Relaxed structures from a DFT study of Sb on Mo's site in free-standing monolayer 2H-MoTe2

They can include metastable forms and reference structures, such as a clean host or a free molecule. Learned potentials proposed many of the starting structures, and made any amorphous part.

A slab (Mo35SbTe72, charge +1, net moment 2 μB), relaxed in HSE06:
108
Lattice="21.0747 0 0 -10.5374 18.2512 0 0 0 20" pbc="T T F"
Te -8.378 17.118 8.004
Te 8.38 17.118 8.006
Te 8.765 11.121 8.248
Te 12.31 11.121 8.248
Te -6.945 14.118 8.2
Te 6.945 14.118 8.199
Te 10.538 14.142 8.152
Te -5.102 17.212 8.199
Te 5.102 17.212 8.198
Te 7.042 2.044 8.302
Te 10.537 2.038 8.295
Te 14.033 2.044 8.301
Te 3.503 2.082 8.347
Te 17.572 2.083 8.347
Te -1.738 5.104 8.313
Te 1.738 5.103 8.313
Te 5.262 5.087 8.32
Te 8.78 5.075 8.303
Te 12.295 5.075 8.304
Te 15.812 5.088 8.32
Te -3.508 8.11 8.308
Te 0 8.099 8.345
Te 3.508 8.11 8.308
Te 7.02 8.102 8.286
Te 10.537 8.1 8.279
Te 14.054 8.102 8.286
Te -5.244 11.122 8.269
Te -1.744 11.135 8.29
Te 1.744 11.135 8.29
Te 5.244 11.122 8.268
Te -3.472 14.167 8.276
Te 0 14.178 8.282
Te 3.472 14.167 8.275
Te -1.716 17.233 8.281
Te 1.716 17.233 8.281
Te 0 1.995 8.65
Sb 10.539 17.477 9.729
Mo -8.73 15.118 9.935
Mo 8.73 15.117 9.934
Mo -7.008 12.15 10.038
Mo 7.007 12.15 10.038
Mo 10.537 12.165 10.002
Mo -5.246 15.211 10.029
Mo 5.247 15.211 10.028
Mo -6.803 18.211 10.009
Mo 6.803 18.212 10.008
Mo 10.537 0.006 10.086
Mo 8.793 3.045 10.09
Mo 12.282 3.044 10.09
Mo 5.298 3.056 10.102
Mo 15.776 3.056 10.102
Mo -3.497 6.106 10.116
Mo 0 6.073 10.15
Mo 3.497 6.106 10.116
Mo 7.027 6.097 10.094
Mo 10.537 6.091 10.085
Mo 14.047 6.098 10.094
Mo -1.768 9.136 10.104
Mo 1.768 9.136 10.103
Mo 5.276 9.125 10.082
Mo 8.781 9.122 10.063
Mo 12.293 9.122 10.063
Mo 15.798 9.125 10.083
Mo -3.506 12.149 10.069
Mo 3.506 12.149 10.069
Mo 0 12.162 10.084
Mo -1.739 15.205 10.073
Mo 1.739 15.205 10.072
Mo -3.465 18.235 10.073
Mo 3.465 18.235 10.073
Mo -1.81 3.206 10.198
Mo 1.809 3.205 10.199
Te 8.793 11.17 11.821
Te 12.281 11.17 11.821
Te -7.029 14.193 11.804
Te -3.512 14.185 11.838
Te 3.513 14.185 11.838
Te 7.029 14.194 11.803
Te 10.537 14.218 11.75
Te -8.593 17.229 11.76
Te 8.593 17.23 11.758
Te 3.555 1.995 11.865
Te 7.052 2.019 11.876
Te 10.537 2.031 11.884
Te 14.023 2.019 11.876
Te 17.519 1.995 11.865
Te 5.281 5.084 11.887
Te 8.787 5.078 11.877
Te 12.287 5.078 11.877
Te 15.794 5.084 11.887
Te -3.531 8.14 11.893
Te 0 8.145 11.895
Te 3.531 8.14 11.893
Te 7.039 8.127 11.874
Te 10.537 8.125 11.862
Te 14.035 8.127 11.874
Te -5.277 11.159 11.858
Te -1.759 11.166 11.882
Te 1.759 11.165 11.881
Te 5.277 11.16 11.858
Te 0 14.19 11.872
Te -5.176 17.198 11.876
Te -1.732 17.226 11.876
Te 1.733 17.226 11.876
Te 5.177 17.198 11.876
Te -0.001 2.22 11.978
Te -1.781 5.172 11.996
Te 1.78 5.171 11.995

A slab (Mo35SbTe72, charge +1), relaxed in HSE06:
108
Lattice="21.0747 0 0 -10.5374 18.2512 0 0 0 20" pbc="T T F"
Te 8.32 17.083 7.999
Te -8.415 17.16 7.991
Te 10.531 14.145 8.134
Te 8.761 11.12 8.236
Te 12.307 11.128 8.244
Te -6.968 14.144 8.181
Te 6.919 14.098 8.199
Te -5.115 17.23 8.193
Te 5.077 17.194 8.179
Te 7.07 2.046 8.28
Te 10.556 2.04 8.281
Te 14.066 2.043 8.311
Te 3.552 2.1 8.259
Te -1.726 5.086 8.289
Te 1.761 5.142 8.305
Te 5.273 5.106 8.304
Te 8.794 5.084 8.284
Te 12.309 5.073 8.303
Te 15.827 5.069 8.306
Te -3.509 8.106 8.312
Te 0.001 8.106 8.331
Te 3.509 8.117 8.293
Te 7.022 8.107 8.284
Te 10.541 8.103 8.267
Te 14.056 8.101 8.273
Te -5.254 11.137 8.257
Te -1.751 11.138 8.278
Te 1.737 11.134 8.289
Te 5.234 11.113 8.259
Te -3.48 14.176 8.264
Te -0.007 14.176 8.27
Te 3.457 14.156 8.268
Te -1.708 17.232 8.255
Te 1.718 17.233 8.287
Te 17.631 2.043 8.401
Te 0.049 2.045 8.583
Sb 10.479 17.528 9.684
Mo 8.717 15.098 9.92
Mo 12.318 15.152 9.914
Mo 3.699 0.019 9.974
Mo 6.996 12.129 10.032
Mo -7.015 12.175 10.026
Mo 10.526 12.173 9.991
Mo -5.263 15.221 10.007
Mo 5.217 15.212 10.028
Mo -3.442 18.235 10.047
Mo 6.759 18.151 10.026
Mo 10.53 0.011 10.074
Mo 12.299 3.034 10.085
Mo 5.306 3.057 10.061
Mo 8.815 3.059 10.072
Mo 15.804 3.065 10.116
Mo 1.878 3.167 10.108
Mo -3.493 6.077 10.105
Mo -0.022 6.082 10.135
Mo 3.511 6.126 10.106
Mo 7.044 6.096 10.081
Mo 10.544 6.097 10.074
Mo 14.073 6.096 10.086
Mo -1.761 9.143 10.094
Mo 1.77 9.131 10.097
Mo 5.266 9.125 10.079
Mo 8.79 9.128 10.054
Mo 12.296 9.118 10.052
Mo 15.786 9.136 10.07
Mo 3.504 12.145 10.065
Mo -3.511 12.153 10.057
Mo -0.014 12.165 10.076
Mo -1.739 15.215 10.058
Mo 1.729 15.193 10.068
Mo 3.488 18.227 10.075
Mo -1.736 3.246 10.231
Te 10.536 14.227 11.737
Te 8.546 17.167 11.747
Te -8.643 17.32 11.696
Te 3.583 2.018 11.835
Te 7.061 2.026 11.841
Te -5.287 11.175 11.845
Te 8.793 11.17 11.816
Te 12.28 11.178 11.804
Te -7.051 14.232 11.786
Te -3.527 14.2 11.818
Te 3.493 14.172 11.839
Te 7.01 14.172 11.79
Te -5.192 17.227 11.823
Te 10.542 2.034 11.875
Te 14.041 2.017 11.875
Te 17.566 1.967 11.858
Te 1.775 5.124 11.943
Te 5.292 5.077 11.866
Te 8.798 5.08 11.869
Te 12.299 5.079 11.862
Te 15.808 5.087 11.894
Te -3.535 8.141 11.868
Te 0.003 8.146 11.888
Te 3.528 8.136 11.896
Te 7.043 8.125 11.86
Te 10.542 8.128 11.855
Te 14.038 8.13 11.866
Te 5.269 11.15 11.859
Te -1.77 11.169 11.875
Te 1.749 11.163 11.871
Te -0.015 14.189 11.866
Te -1.737 17.229 11.867
Te 1.723 17.225 11.861
Te 5.141 17.171 11.906
Te 0.029 2.226 11.95
Te -1.783 5.207 12.009

A slab (Mo35SbTe72, charge +1, net moment 4 μB), relaxed in HSE06:
108
Lattice="21.0747 0 0 -10.5374 18.2512 0 0 0 20" pbc="T T F"
Te 3.516 2.03 8.226
Te 7.036 2.025 8.217
Te 10.537 2.032 8.204
Te 14.039 2.025 8.216
Te 17.559 2.03 8.227
Te 0 2.273 8.171
Te 5.272 5.081 8.215
Te 8.783 5.071 8.214
Te 12.292 5.07 8.214
Te 15.803 5.081 8.216
Te -1.775 5.155 8.162
Te 1.775 5.154 8.162
Te -3.52 8.131 8.207
Te 0 8.131 8.225
Te 3.52 8.131 8.207
Te 7.029 8.109 8.204
Te 10.538 8.11 8.214
Te 14.046 8.109 8.204
Te -5.256 11.137 8.207
Te 5.256 11.137 8.206
Te 8.773 11.145 8.216
Te 12.302 11.145 8.216
Te -1.751 11.157 8.204
Te 1.751 11.157 8.204
Te -6.961 14.137 8.162
Te 6.961 14.137 8.162
Te -3.496 14.186 8.225
Te 0 14.189 8.204
Te 3.495 14.185 8.225
Te 10.537 14.191 8.226
Te -8.57 17.116 8.172
Te 8.57 17.115 8.172
Te -5.186 17.211 8.163
Te -1.736 17.234 8.207
Te 1.736 17.234 8.207
Te 5.186 17.211 8.162
Sb -0.001 0.001 9.992
Mo 10.537 0.011 10.001
Mo 8.791 3.038 10.001
Mo 12.285 3.037 10.001
Mo 15.792 3.05 10
Mo 5.283 3.051 10.001
Mo -1.832 3.217 9.999
Mo 1.833 3.217 10
Mo -3.503 6.114 10.001
Mo 0 6.082 10
Mo 3.504 6.114 10.001
Mo 7.026 6.093 10.001
Mo 10.537 6.084 10.001
Mo 14.049 6.094 10.001
Mo -1.767 9.142 10.001
Mo 1.767 9.142 10.001
Mo 5.278 9.121 10.001
Mo 8.773 9.12 10.001
Mo 12.302 9.12 10.001
Mo 15.797 9.12 10.001
Mo -3.504 12.15 10.001
Mo 3.504 12.149 10.001
Mo -6.995 12.161 10.001
Mo 0 12.168 10.001
Mo 6.994 12.161 10
Mo 10.538 12.151 10
Mo -8.668 15.056 9.999
Mo 8.669 15.056 9.999
Mo -5.271 15.211 10
Mo -1.736 15.211 10.001
Mo 1.736 15.211 10.001
Mo 5.271 15.21 10
Mo -6.836 18.23 10
Mo -3.491 18.228 10.001
Mo 3.492 18.228 10
Mo 6.835 18.23 10
Te 3.515 2.03 11.774
Te 7.035 2.025 11.785
Te 10.538 2.032 11.798
Te 14.039 2.025 11.785
Te 17.56 2.03 11.773
Te 0 2.27 11.824
Te 5.271 5.081 11.786
Te 8.783 5.071 11.788
Te 12.293 5.07 11.788
Te 15.804 5.08 11.785
Te -1.774 5.153 11.838
Te 1.775 5.153 11.838
Te -3.52 8.131 11.795
Te 0 8.131 11.776
Te 3.52 8.131 11.795
Te 7.029 8.109 11.798
Te 10.538 8.11 11.788
Te 14.046 8.109 11.798
Te -5.256 11.138 11.795
Te 5.256 11.138 11.795
Te 8.773 11.146 11.785
Te 12.302 11.146 11.786
Te -1.751 11.157 11.798
Te 1.751 11.157 11.798
Te -6.962 14.138 11.838
Te 6.962 14.138 11.838
Te -3.496 14.186 11.776
Te 0 14.189 11.798
Te 3.496 14.186 11.776
Te 10.537 14.192 11.773
Te -8.573 17.117 11.824
Te 8.572 17.117 11.824
Te -5.188 17.212 11.838
Te -1.736 17.234 11.795
Te 1.736 17.234 11.795
Te 5.188 17.211 11.838

A slab (Mo35SbTe72, charge +1), relaxed in HSE06:
108
Lattice="21.0747 0 0 -10.5374 18.2512 0 0 0 20" pbc="T T F"
Te 3.532 2.038 8.233
Te 7.042 2.021 8.221
Te 10.537 2.032 8.204
Te 14.034 2.023 8.218
Te 17.55 2.031 8.228
Te 0.008 2.265 8.238
Te 5.272 5.087 8.221
Te 8.782 5.07 8.211
Te 12.29 5.07 8.213
Te 15.8 5.083 8.216
Te -1.779 5.163 8.152
Te 1.784 5.178 8.159
Te -3.521 8.132 8.207
Te 0.001 8.133 8.23
Te 3.523 8.144 8.199
Te 7.028 8.109 8.204
Te 10.536 8.108 8.213
Te 14.044 8.108 8.202
Te -5.255 11.135 8.207
Te 5.251 11.134 8.202
Te 8.77 11.142 8.218
Te 12.303 11.141 8.216
Te -1.75 11.157 8.199
Te 1.749 11.158 8.201
Te -6.955 14.128 8.152
Te 6.946 14.12 8.153
Te -3.493 14.184 8.23
Te 0.001 14.186 8.201
Te 3.494 14.184 8.23
Te 10.535 14.183 8.228
Te -8.57 17.125 8.237
Te 8.548 17.103 8.232
Te -5.16 17.206 8.159
Te -1.723 17.229 8.199
Te 1.731 17.231 8.202
Te 5.164 17.206 8.152
Sb 0.001 -0.001 9.999
Mo 10.541 0.006 10
Mo 8.795 3.042 10
Mo 12.284 3.037 10
Mo 5.29 3.054 10
Mo 15.788 3.052 10
Mo -1.839 3.235 10
Mo 1.834 3.243 10
Mo -3.501 6.113 10
Mo -0.009 6.082 10
Mo 3.505 6.143 10
Mo 7.032 6.096 10
Mo 10.536 6.083 10
Mo 14.046 6.095 10
Mo -1.769 9.148 10
Mo 1.773 9.148 10
Mo 5.276 9.125 10
Mo 8.773 9.119 10
Mo 12.301 9.117 10
Mo 15.794 9.118 10
Mo -3.499 12.145 10
Mo 3.503 12.146 10
Mo 10.538 12.147 10
Mo -6.994 12.162 10
Mo -0.001 12.166 10
Mo 6.983 12.158 10
Mo -8.654 15.041 10
Mo 8.645 15.026 10
Mo -5.274 15.202 10
Mo -1.728 15.212 10
Mo 1.734 15.211 10
Mo 5.276 15.213 10
Mo -6.811 18.217 10
Mo -3.464 18.214 10
Mo 3.484 18.219 10
Mo 6.798 18.225 10
Te 3.532 2.038 11.767
Te 7.041 2.021 11.779
Te 10.537 2.032 11.796
Te 14.034 2.023 11.783
Te 17.55 2.032 11.773
Te 0.008 2.264 11.761
Te 5.271 5.087 11.779
Te 8.782 5.07 11.789
Te 12.29 5.07 11.787
Te 15.8 5.083 11.784
Te -1.779 5.163 11.848
Te 1.784 5.177 11.84
Te -3.521 8.132 11.793
Te 0.001 8.133 11.77
Te 3.523 8.144 11.801
Te 7.028 8.109 11.796
Te 10.536 8.108 11.787
Te 14.044 8.108 11.799
Te -5.255 11.135 11.793
Te 5.251 11.134 11.798
Te 8.769 11.142 11.782
Te 12.303 11.141 11.784
Te -1.75 11.157 11.801
Te 1.749 11.158 11.799
Te -6.955 14.128 11.848
Te 6.946 14.12 11.848
Te -3.493 14.184 11.77
Te 0.001 14.186 11.799
Te 3.494 14.184 11.77
Te 10.535 14.183 11.772
Te -8.57 17.125 11.762
Te 8.549 17.103 11.767
Te -5.161 17.206 11.84
Te -1.723 17.229 11.801
Te 1.731 17.231 11.798
Te 5.164 17.206 11.848

A slab (Mo35SbTe72, net moment 1 μB), relaxed in HSE06:
108
Lattice="21.0747 0 0 -10.5374 18.2512 0 0 0 20" pbc="T T F"
Te -1.779 5.192 8.142
Te 5.151 17.196 8.141
Te 3.522 2.034 8.237
Te 7.038 2.022 8.222
Te 10.537 2.032 8.205
Te 14.042 2.022 8.216
Te -0.002 2.285 8.232
Te 5.269 5.083 8.22
Te 8.781 5.071 8.212
Te 12.294 5.069 8.217
Te 15.807 5.08 8.216
Te 1.778 5.182 8.167
Te -3.521 8.14 8.208
Te 0.001 8.145 8.223
Te 3.52 8.143 8.199
Te 7.026 8.11 8.208
Te 10.536 8.11 8.212
Te 14.046 8.109 8.204
Te -5.248 11.134 8.199
Te 5.246 11.132 8.199
Te 8.769 11.145 8.219
Te 12.305 11.143 8.221
Te -1.75 11.16 8.198
Te 1.746 11.16 8.203
Te -6.949 14.123 8.161
Te 6.941 14.121 8.167
Te -3.491 14.183 8.228
Te -0.002 14.186 8.198
Te 3.485 14.178 8.223
Te 10.537 14.18 8.234
Te -8.587 17.125 8.239
Te 8.558 17.111 8.232
Te -5.168 17.206 8.161
Te -1.729 17.229 8.199
Te 1.727 17.23 8.208
Te 17.577 2.02 8.263
Mo 10.532 0.007 9.999
Sb 21.07 0.003 10.006
Mo 8.795 3.042 9.999
Mo 12.287 3.032 9.999
Mo 5.285 3.052 10
Mo 15.785 3.054 10
Mo 1.826 3.242 10.001
Mo -1.803 3.288 10.002
Mo -3.502 6.124 10
Mo -0.013 6.108 10
Mo 3.507 6.144 9.999
Mo 7.028 6.092 9.999
Mo 10.535 6.084 9.999
Mo 14.054 6.093 9.999
Mo 1.77 9.149 9.999
Mo 5.267 9.127 9.999
Mo 8.775 9.118 9.999
Mo 12.3 9.112 9.999
Mo 15.797 9.126 9.999
Mo -1.765 9.153 9.999
Mo -6.974 12.147 9.999
Mo -3.499 12.142 9.999
Mo 3.5 12.145 9.999
Mo 6.971 12.142 9.999
Mo 10.537 12.146 9.999
Mo -0.005 12.17 9.999
Mo 8.648 15.048 10
Mo -8.649 15.054 10
Mo -5.26 15.204 9.999
Mo -1.727 15.21 9.999
Mo 1.728 15.203 9.999
Mo 5.242 15.209 10
Mo -6.824 18.21 10
Mo -3.469 18.216 9.999
Mo 3.483 18.221 10
Mo 6.789 18.168 10.001
Te 17.576 2.02 11.739
Te 3.522 2.034 11.764
Te 7.038 2.021 11.777
Te 10.537 2.032 11.794
Te 14.041 2.022 11.783
Te -0.002 2.289 11.773
Te 5.269 5.084 11.779
Te 8.781 5.071 11.786
Te 12.294 5.069 11.781
Te 15.807 5.08 11.783
Te 1.779 5.183 11.833
Te -3.522 8.141 11.79
Te 0.001 8.146 11.775
Te 3.52 8.143 11.799
Te 7.026 8.11 11.79
Te 10.536 8.11 11.786
Te 14.046 8.109 11.794
Te -5.248 11.134 11.798
Te 5.246 11.132 11.799
Te 8.769 11.145 11.779
Te 12.305 11.143 11.777
Te -1.75 11.16 11.799
Te 1.746 11.16 11.795
Te -6.949 14.123 11.837
Te 6.94 14.12 11.832
Te -3.491 14.182 11.769
Te -0.002 14.186 11.799
Te 3.484 14.178 11.775
Te 10.537 14.18 11.765
Te -8.584 17.124 11.764
Te 8.556 17.109 11.772
Te -5.166 17.206 11.838
Te -1.728 17.229 11.798
Te 1.727 17.23 11.79
Te -1.78 5.194 11.858
Te 5.15 17.195 11.859

A slab (Mo35SbTe72, net moment 1 μB), relaxed in HSE06:
108
Lattice="21.0747 0 0 -10.5374 18.2512 0 0 0 20" pbc="T T F"
Te 0.095 2.403 8.007
Te 8.454 16.946 8
Te 14.013 2.028 8.242
Te 17.521 2.046 8.153
Te 15.787 5.095 8.246
Te -1.781 5.164 8.186
Te 1.812 5.228 8.177
Te 6.888 14.057 8.158
Te 5.152 17.204 8.199
Te 3.558 1.992 8.319
Te 7.04 2.01 8.307
Te 10.526 2.027 8.284
Te 5.285 5.08 8.289
Te 8.784 5.067 8.289
Te 12.282 5.077 8.27
Te -3.525 8.139 8.259
Te 7.032 8.112 8.279
Te 10.54 8.12 8.297
Te 14.042 8.123 8.275
Te -0.006 8.158 8.265
Te 3.525 8.154 8.259
Te 5.239 11.12 8.273
Te 8.785 11.15 8.287
Te -5.264 11.156 8.306
Te -1.764 11.168 8.278
Te 1.737 11.16 8.267
Te 12.307 11.165 8.305
Te -6.968 14.192 8.291
Te -3.507 14.193 8.33
Te -0.022 14.189 8.285
Te 3.454 14.172 8.264
Te -5.221 17.196 8.312
Te -1.751 17.228 8.297
Te 1.715 17.23 8.26
Te 10.594 14.23 8.381
Te -8.793 17.264 8.617
Sb 20.423 0.337 9.728
Mo -1.805 3.128 9.927
Mo 6.911 18.244 9.932
Mo 15.801 3.035 9.997
Mo 1.829 3.259 9.985
Mo -3.51 6.1 10.029
Mo 0.007 6.098 10.012
Mo 8.551 15.024 9.999
Mo 5.244 15.174 10.02
Mo 3.479 18.244 10.033
Mo 10.543 -0.001 10.076
Mo 8.79 3.042 10.082
Mo 12.293 3.047 10.055
Mo 5.296 3.058 10.078
Mo 3.513 6.149 10.052
Mo 7.036 6.1 10.073
Mo 10.541 6.082 10.072
Mo 14.042 6.089 10.053
Mo -1.771 9.14 10.058
Mo 1.764 9.144 10.057
Mo 5.268 9.118 10.069
Mo 8.768 9.129 10.075
Mo 12.308 9.129 10.081
Mo 15.804 9.109 10.071
Mo 6.981 12.147 10.059
Mo 10.531 12.137 10.09
Mo -7 12.174 10.102
Mo -3.495 12.151 10.094
Mo -0.004 12.161 10.074
Mo 3.488 12.154 10.06
Mo -5.253 15.185 10.14
Mo -1.737 15.209 10.096
Mo 1.733 15.212 10.062
Mo -3.476 18.225 10.105
Mo -8.597 15.107 10.196
Mo -6.861 18.218 10.161
Te 17.586 2.012 11.741
Te 0.105 2.161 11.721
Te 14.067 2.029 11.816
Te 3.504 2.079 11.834
Te 15.815 5.05 11.807
Te -1.751 5.058 11.796
Te 5.267 5.097 11.847
Te -3.509 8.095 11.847
Te -0.007 8.111 11.82
Te 3.491 14.194 11.831
Te 10.49 14.217 11.819
Te 8.661 17.06 11.752
Te 5.257 17.232 11.793
Te 7.036 2.033 11.871
Te 10.553 2.034 11.859
Te 8.785 5.075 11.863
Te 12.301 5.067 11.851
Te 1.768 5.168 11.855
Te 3.511 8.138 11.862
Te 7.025 8.113 11.868
Te 10.537 8.113 11.856
Te 14.052 8.097 11.863
Te -5.251 11.12 11.873
Te -1.745 11.138 11.873
Te 5.242 11.135 11.855
Te 1.749 11.15 11.862
Te 8.757 11.15 11.863
Te 12.296 11.151 11.875
Te 6.915 14.123 11.892
Te -3.47 14.171 11.893
Te 0.012 14.184 11.871
Te -1.719 17.235 11.888
Te 1.762 17.238 11.854
Te -6.926 14.114 12
Te -8.603 17.136 11.995
Te -5.174 17.208 11.963

A slab (Mo35SbTe72, net moment 3 μB), relaxed in HSE06:
108
Lattice="21.0747 0 0 -10.5374 18.2512 0 0 0 20" pbc="T T F"
Te 3.52 2.032 8.237
Te 7.041 2.027 8.218
Te 10.543 2.033 8.21
Te 14.045 2.026 8.218
Te 17.57 2.029 8.238
Te 0.009 2.273 8.165
Te 5.276 5.085 8.218
Te 8.788 5.074 8.212
Te 12.297 5.073 8.212
Te 15.81 5.082 8.218
Te -1.768 5.165 8.174
Te 1.781 5.167 8.177
Te -3.514 8.137 8.203
Te 0.004 8.143 8.219
Te 3.522 8.14 8.202
Te 7.032 8.114 8.21
Te 10.542 8.113 8.212
Te 14.051 8.112 8.21
Te -5.247 11.139 8.203
Te 5.253 11.139 8.202
Te -1.747 11.159 8.204
Te 1.752 11.159 8.205
Te 8.777 11.15 8.218
Te 12.306 11.15 8.218
Te -6.949 14.138 8.174
Te 6.956 14.135 8.175
Te -3.484 14.183 8.219
Te 0.003 14.189 8.205
Te 3.49 14.182 8.218
Te 10.542 14.202 8.238
Te -8.564 17.122 8.165
Te 8.572 17.117 8.164
Te -5.172 17.21 8.177
Te -1.726 17.231 8.202
Te 1.736 17.231 8.202
Te 5.182 17.207 8.175
Sb 0.008 0.005 10.001
Mo 10.542 0.002 10
Mo 8.794 3.046 10
Mo 12.292 3.045 10
Mo 5.286 3.052 10
Mo 15.8 3.05 10
Mo -1.801 3.214 10
Mo 1.815 3.211 10
Mo -3.507 6.13 10
Mo 0.004 6.11 10
Mo 3.518 6.137 10
Mo 7.035 6.093 10
Mo 10.542 6.087 10
Mo 14.051 6.092 10
Mo -5.266 9.127 10
Mo -1.762 9.146 10
Mo 1.77 9.147 10
Mo 5.273 9.129 10
Mo 8.783 9.123 10
Mo 12.301 9.123 10
Mo -6.982 12.149 10
Mo 6.987 12.147 10
Mo -3.497 12.151 10
Mo 0.002 12.169 10
Mo 3.504 12.151 10
Mo 10.542 12.158 10
Mo -8.654 15.084 10
Mo 8.663 15.083 10
Mo -5.244 15.199 10
Mo -1.731 15.211 10
Mo 1.738 15.21 10
Mo 5.25 15.198 10
Mo -6.849 18.218 10
Mo -3.463 18.23 10
Mo 3.476 18.229 10
Mo 6.857 18.212 10
Te 3.52 2.032 11.763
Te 7.042 2.027 11.781
Te 10.543 2.033 11.789
Te 14.045 2.026 11.782
Te 17.57 2.029 11.761
Te 0.009 2.273 11.835
Te 5.276 5.085 11.782
Te 8.788 5.074 11.788
Te 12.297 5.073 11.787
Te 15.809 5.082 11.782
Te -1.768 5.164 11.826
Te 1.781 5.166 11.823
Te -3.514 8.137 11.796
Te 0.004 8.143 11.781
Te 3.522 8.141 11.798
Te 7.032 8.114 11.789
Te 10.542 8.113 11.787
Te 14.051 8.112 11.79
Te -5.247 11.139 11.796
Te 5.253 11.139 11.797
Te -1.747 11.159 11.796
Te 1.752 11.159 11.795
Te 8.777 11.15 11.782
Te 12.306 11.15 11.782
Te -6.949 14.138 11.826
Te 6.956 14.135 11.824
Te -3.484 14.183 11.781
Te 0.003 14.189 11.795
Te 3.49 14.182 11.782
Te 10.542 14.201 11.761
Te -8.564 17.122 11.835
Te 8.573 17.117 11.836
Te -5.172 17.21 11.823
Te -1.726 17.231 11.798
Te 1.736 17.231 11.797
Te 5.182 17.208 11.824

A slab (Mo35SbTe72, charge -1), relaxed in r2SCAN+rVV10:
108
Lattice="21.2375 0 0 -10.6187 18.3922 0 0 0 20" pbc="T T F"
Te 0.1 2.422 8.02
Te 8.571 17.098 8.021
Te 10.616 2.042 8.236
Te 14.147 2.041 8.216
Te 17.695 2.047 8.173
Te 5.321 5.12 8.24
Te 8.855 5.107 8.239
Te 12.391 5.11 8.233
Te 15.927 5.124 8.215
Te -1.785 5.212 8.169
Te 1.824 5.272 8.168
Te -3.544 8.203 8.225
Te -0.002 8.231 8.222
Te 3.551 8.223 8.214
Te 7.084 8.174 8.236
Te 10.626 8.173 8.238
Te 14.162 8.18 8.238
Te -5.295 11.239 8.236
Te 5.276 11.21 8.213
Te 8.847 11.227 8.241
Te -1.775 11.258 8.232
Te 1.752 11.252 8.225
Te 6.97 14.182 8.169
Te -0.017 14.303 8.231
Te 3.492 14.283 8.222
Te 5.213 17.336 8.166
Te -1.761 17.361 8.236
Te 1.743 17.363 8.222
Te 3.56 2.015 8.272
Te 7.089 2.033 8.251
Te 12.405 11.24 8.252
Te -7.041 14.291 8.254
Te -3.539 14.306 8.267
Te 10.655 14.302 8.267
Te -5.273 17.348 8.251
Te -8.896 17.399 8.568
Sb 20.6 0.37 9.815
Mo -1.783 3.186 9.941
Mo 6.965 18.346 9.942
Mo 5.322 3.077 10.032
Mo 8.861 3.066 10.034
Mo 12.393 3.062 10.022
Mo 15.936 3.064 9.988
Mo 1.85 3.276 9.976
Mo 7.089 6.138 10.03
Mo 10.626 6.129 10.031
Mo 14.167 6.13 10.023
Mo -3.538 6.158 10.01
Mo 0.009 6.179 9.996
Mo 3.557 6.213 10.019
Mo -5.302 9.2 10.032
Mo -1.775 9.22 10.025
Mo 1.778 9.222 10.023
Mo 5.303 9.203 10.028
Mo 8.85 9.186 10.03
Mo 12.395 9.188 10.035
Mo -7.034 12.244 10.044
Mo -3.531 12.249 10.044
Mo 3.524 12.245 10.022
Mo 7.018 12.21 10.019
Mo 10.617 12.249 10.032
Mo -0.005 12.267 10.032
Mo 8.715 15.154 9.976
Mo -1.752 15.327 10.043
Mo 1.748 15.323 10.023
Mo 5.275 15.302 9.995
Mo -3.501 18.367 10.044
Mo 0.003 18.388 10.03
Mo 3.518 18.378 10.007
Mo -8.767 15.224 10.103
Mo -5.295 15.323 10.076
Mo -6.943 18.368 10.103
Te 17.737 2.022 11.735
Te 7.086 2.044 11.824
Te 10.629 2.044 11.823
Te 14.179 2.04 11.796
Te 3.53 2.077 11.803
Te 0.113 2.262 11.765
Te -1.763 5.142 11.799
Te 5.314 5.129 11.815
Te 8.855 5.11 11.824
Te 12.4 5.104 11.818
Te 15.943 5.095 11.8
Te 1.799 5.233 11.826
Te -3.535 8.179 11.821
Te -0.002 8.202 11.808
Te 3.545 8.214 11.834
Te 7.081 8.175 11.823
Te 10.622 8.171 11.826
Te 14.165 8.168 11.823
Te -5.291 11.224 11.845
Te -1.763 11.242 11.835
Te 1.761 11.248 11.827
Te 5.28 11.22 11.834
Te 8.835 11.229 11.814
Te 12.394 11.237 11.824
Te 6.99 14.224 11.824
Te -3.515 14.293 11.841
Te 0.003 14.302 11.835
Te 3.517 14.297 11.805
Te 10.586 14.296 11.807
Te 8.715 17.169 11.766
Te -1.744 17.366 11.843
Te 1.769 17.367 11.82
Te 5.283 17.351 11.799
Te -7.025 14.255 11.898
Te -5.233 17.351 11.901
Te -8.661 17.265 11.98
